Relaxed point defects in ZnBe3Te4 (I-42m)

Each is one defect in a periodic cell, named by the atoms that it adds and removes. Nearby atoms may have rearranged, and its site needn't be the most stable one. Unless it was free, the lattice is the bulk crystal's, which may come from another functional.

Al in place of one Be atom (AlBe17Te24Zn6, charge +1), loosely relaxed in r2SCAN:
48
Lattice="2.8881 -8.6643 -5.7599 2.8881 8.6643 -5.7599 8.6643 -2.8881 5.7599" pbc="T T T"
Be 5.763 -2.899 -8.65
Be 8.67 -0.048 -8.631
Al 5.762 2.879 -8.645
Te 4.396 -4.422 -7.275
Te 7.131 -1.383 -7.265
Te 4.313 1.293 -7.191
Be 5.804 -5.761 -5.811
Zn 2.917 -2.862 -5.814
Zn 8.663 -2.901 -5.779
Be 11.51 -0.039 -5.806
Be 5.788 -0.043 -5.739
Zn 8.705 2.835 -5.717
Be 5.748 5.794 -5.733
Te 4.459 -7.233 -4.361
Te 7.146 -4.413 -4.276
Te 12.91 -4.421 -4.269
Te 4.397 -1.392 -4.255
Te 10.167 -1.377 -4.277
Te 7.141 1.359 -4.268
Te 4.401 4.4 -4.262
Be 8.651 -5.798 -2.903
Be 5.816 -2.873 -2.907
Be 11.502 -2.928 -2.926
Be 2.88 -0.003 -2.888
Be 8.661 -0.006 -2.89
Be 5.777 2.88 -2.891
Be 11.519 2.911 -2.868
Be 8.644 5.764 -2.883
Te 10.019 -10.042 -1.512
Te 7.274 -7.313 -1.522
Te 10.008 -4.272 -1.52
Te 1.52 -1.537 -1.51
Te 7.304 -1.517 -1.505
Te 4.264 1.507 -1.518
Te 10.026 1.516 -1.511
Te 7.287 4.243 -1.507
Te 4.33 -4.205 -1.427
Zn 11.498 5.721 -0.052
Be 8.657 -2.897 -0.011
Zn 5.776 -0.007 -0.009
Zn 11.5 0.036 0.043
Be 8.648 2.874 -0.013
Te 9.963 -7.234 1.414
Te 7.283 -4.252 1.503
Te 4.26 -1.52 1.497
Te 10.019 -1.53 1.5
Te 7.284 1.507 1.487
Be 8.646 -0.01 2.865

Al in place of one Be atom (AlBe17Te24Zn6, charge -1), relaxed in r2SCAN:
48
Lattice="2.8881 -8.6643 -5.7599 2.8881 8.6643 -5.7599 8.6643 -2.8881 5.7599" pbc="T T T"
Be 5.8 -2.901 -8.612
Te 4.414 -4.408 -7.231
Te 7.159 -1.35 -7.242
Te 4.314 1.303 -7.059
Be 5.832 -5.783 -5.776
Zn 2.91 -2.836 -5.763
Zn 8.66 -2.882 -5.741
Be 5.797 -0.024 -5.691
Zn 2.86 2.94 -5.686
Te 4.581 -7.232 -4.314
Te 7.189 1.404 -4.264
Te 4.435 4.435 -4.25
Te 7.159 -4.396 -4.241
Te 12.957 -4.442 -4.247
Te 4.443 -1.394 -4.217
Te 10.137 -1.319 -4.234
Al 13.431 -1.066 -3.919
Be 5.837 -8.693 -2.882
Be 8.649 -5.783 -2.859
Be 11.574 -2.86 -2.882
Be 2.914 0.002 -2.876
Be 8.644 0.036 -2.853
Be 5.818 2.907 -2.898
Be 5.769 -2.918 -2.788
Te 10.057 -10.015 -1.526
Te 7.288 -7.303 -1.493
Te 4.24 -4.272 -1.524
Te 10.024 -4.252 -1.514
Te 1.546 -1.518 -1.502
Te 7.315 -1.5 -1.47
Te 4.309 1.54 -1.524
Te 10.048 1.547 -1.483
Te 7.316 4.279 -1.477
Zn 5.765 -5.708 -0.057
Be 8.681 -8.642 0.02
Be 2.965 -2.9 -0.035
Be 8.672 -2.886 0.012
Zn 0.03 -0.001 -0.01
Zn 5.788 0.015 0.015
Be 8.671 2.886 0.011
Te 9.943 -7.12 1.462
Te 7.277 -4.229 1.511
Te 4.287 -1.515 1.503
Te 10.032 -1.51 1.527
Te 7.297 1.536 1.515
Be 8.635 -5.695 2.895
Be 5.787 -2.867 2.865
Be 8.67 0.01 2.874

Al in place of one Be atom (AlBe17Te24Zn6, atomic moments summing to 0.4 μB), relaxed in r2SCAN:
48
Lattice="2.8881 -8.6643 -5.7599 2.8881 8.6643 -5.7599 8.6643 -2.8881 5.7599" pbc="T T T"
Al 5.661 2.758 -8.824
Be 5.769 -2.891 -8.632
Te 4.399 -4.428 -7.253
Te 7.146 -1.368 -7.262
Te 4.283 1.269 -7.106
Be 5.851 -5.793 -5.828
Zn 8.668 -2.879 -5.757
Be 11.509 0.007 -5.782
Zn 8.673 2.863 -5.762
Be 5.762 5.768 -5.769
Be 5.782 -0.048 -5.72
Te 4.628 -7.31 -4.385
Te 7.157 -4.417 -4.282
Te 12.92 -4.4 -4.252
Te 7.162 1.359 -4.273
Te 4.398 4.41 -4.26
Te 4.412 -1.413 -4.244
Te 10.18 -1.358 -4.25
Be 5.846 -8.75 -2.903
Be 8.641 -5.802 -2.897
Be 5.788 -2.924 -2.888
Be 11.516 -2.912 -2.883
Be 2.886 -0.013 -2.897
Be 8.661 0.003 -2.873
Be 5.799 2.886 -2.914
Be 8.647 5.775 -2.867
Te 4.298 1.51 -1.557
Te 10.025 -10.027 -1.467
Te 7.267 -7.319 -1.525
Te 4.255 -4.272 -1.492
Te 10.003 -4.273 -1.525
Te 1.512 -1.534 -1.517
Te 7.295 -1.532 -1.51
Te 10.029 1.534 -1.495
Te 7.285 4.251 -1.488
Zn 11.563 -5.746 -0.042
Be 8.65 -2.897 -0.008
Zn 5.778 -0.01 -0.015
Be 8.654 2.885 0.006
Zn 11.554 5.755 -0.014
Zn 11.497 0.033 0.057
Te 9.851 -7.095 1.399
Te 7.235 -4.216 1.493
Te 4.298 -1.559 1.478
Te 10.004 -1.527 1.517
Te 7.28 1.51 1.498
Be 8.583 -5.686 2.874
Be 8.634 -0.011 2.886
